Relaxed crystal structures

Ba4ZrTi3O12 (I4mm), relaxed in HSE06:
{"group": "I4mm", "cell": {"a": 8.04, "c": 8.197}, "sites": [["Ba", "8c", 0.2492, 0.2492, 0], ["Zr", "2a", 0, 0, 0.2528], ["Ti", "2a", 0, 0, 0.7503], ["Ti", "4b", 0, 0.5, 0.2374], ["O", "2a", 0, 0, 0.0008], ["O", "2a", 0, 0, 0.5159], ["O", "4b", 0, 0.5, 0.0184], ["O", "8d", 0.2494, 0, 0.7569], ["O", "8d", 0.2586, 0, 0.2604]]}

Ra4ZrTi3O12 (I4mm), relaxed in HSE06:
{"group": "I4mm", "cell": {"a": 8.088, "c": 8.555}, "sites": [["Ra", "8c", 0.2476, 0.2476, 0], ["Zr", "2a", 0, 0, 0.2503], ["Ti", "2a", 0, 0, 0.7393], ["Ti", "4b", 0, 0.5, 0.2365], ["O", "2a", 0, 0, 0.0179], ["O", "2a", 0, 0, 0.5246], ["O", "4b", 0, 0.5, 0.0304], ["O", "8d", 0.2483, 0, 0.759], ["O", "8d", 0.2594, 0, 0.2662]]}

Sr4ZrTi3O12 (I4mm), relaxed in HSE06:
{"group": "I4mm", "cell": {"a": 7.898, "c": 7.991}, "sites": [["Sr", "8c", 0.2492, 0.2492, 0], ["Zr", "2a", 0, 0, 0.2582], ["Ti", "2a", 0, 0, 0.7563], ["Ti", "4b", 0, 0.5, 0.2453], ["O", "2a", 0, 0, 0.0043], ["O", "2a", 0, 0, 0.5201], ["O", "4b", 0, 0.5, 0.0176], ["O", "8d", 0.2499, 0, 0.7636], ["O", "8d", 0.2586, 0, 0.2679]]}

Sr4ZrTi3O12 (I4mm), relaxed in r2SCAN:
{"group": "I4mm", "cell": {"a": 7.922, "c": 8.005}, "sites": [["Sr", "8c", 0.2494, 0.2494, 0], ["Zr", "2a", 0, 0, 0.2573], ["Ti", "2a", 0, 0, 0.7557], ["Ti", "4b", 0, 0.5, 0.2449], ["O", "2a", 0, 0, 0.0033], ["O", "2a", 0, 0, 0.519], ["O", "4b", 0, 0.5, 0.0156], ["O", "8d", 0.25, 0, 0.7625], ["O", "8d", 0.2585, 0, 0.267]]}

Sr4HfTi3O12 (I4mm), relaxed in HSE06:
{"group": "I4mm", "cell": {"a": 7.892, "c": 7.971}, "sites": [["Sr", "8c", 0.2491, 0.2491, 0], ["Hf", "2a", 0, 0, 0.2578], ["Ti", "2a", 0, 0, 0.7559], ["Ti", "4b", 0, 0.5, 0.2449], ["O", "2a", 0, 0, 0.0036], ["O", "2a", 0, 0, 0.5184], ["O", "4b", 0, 0.5, 0.016], ["O", "8d", 0.2499, 0, 0.7624], ["O", "8d", 0.258, 0, 0.2659]]}
